Relaxed point defects in Cu3Ge (Pmmn)

Each is one defect in a periodic cell, named by the atoms that it adds and removes. Nearby atoms may have rearranged, and its site needn't be the most stable one. Unless it was free, the lattice is the bulk crystal's, which may come from another functional.

One Cu vacancy (Cu47Ge16), relaxed in r2SCAN:
63
Lattice="8.3457 -5.2371 0 8.3457 5.2371 0 0 5.2371 9.0547" pbc="T T T"
Cu 5.199 1.309 0.744
Cu 9.389 1.309 0.736
Cu 13.579 1.309 0.744
Ge 5.216 -1.309 0.78
Ge 9.389 -1.345 0.808
Ge 13.562 -1.309 0.78
Ge 9.389 3.963 0.808
Cu 7.324 -2.619 1.509
Cu 3.108 0 1.509
Cu 7.3 -0.006 1.52
Cu 11.478 -0.006 1.52
Cu 3.108 2.618 1.509
Cu 7.3 2.625 1.52
Cu 11.478 2.625 1.52
Cu 7.324 5.237 1.509
Cu 9.389 -2.625 2.997
Cu 5.218 0.006 2.998
Cu 9.389 0.013 2.997
Cu 13.56 0.006 2.998
Cu 5.218 2.613 2.998
Cu 9.389 2.605 2.997
Cu 13.56 2.613 2.998
Cu 9.389 5.243 2.997
Ge 3.115 1.309 3.7
Ge 7.305 1.309 3.742
Ge 11.473 1.309 3.742
Ge 7.318 6.546 3.7
Cu 7.304 -1.309 3.777
Cu 3.128 3.928 3.777
Cu 7.304 3.928 3.777
Cu 11.474 3.928 3.777
Ge 9.389 -1.303 5.32
Cu 5.208 1.309 5.264
Cu 9.389 1.309 5.281
Cu 13.57 1.309 5.264
Ge 5.216 3.928 5.314
Ge 9.389 3.922 5.32
Ge 13.562 3.928 5.314
Cu 9.389 6.546 5.262
Cu 3.128 2.63 6.049
Cu 7.304 5.225 6.049
Cu 11.474 5.225 6.049
Cu 7.304 7.867 6.049
Cu 7.302 -0.001 6.064
Cu 7.302 2.62 6.064
Cu 11.476 2.62 6.064
Cu 3.131 5.236 6.064
Cu 5.219 2.603 7.529
Cu 13.559 2.603 7.529
Cu 9.389 5.243 7.528
Cu 5.213 5.253 7.529
Cu 13.565 5.253 7.529
Cu 9.389 7.85 7.528
Cu 9.389 0.023 7.56
Cu 9.389 2.596 7.56
Ge 7.342 1.309 8.318
Cu 3.116 3.94 8.319
Cu 7.316 3.916 8.319
Cu 11.462 3.916 8.319
Ge 3.09 6.546 8.318
Ge 7.305 6.546 8.267
Ge 11.473 6.546 8.267
Cu 7.316 9.177 8.319
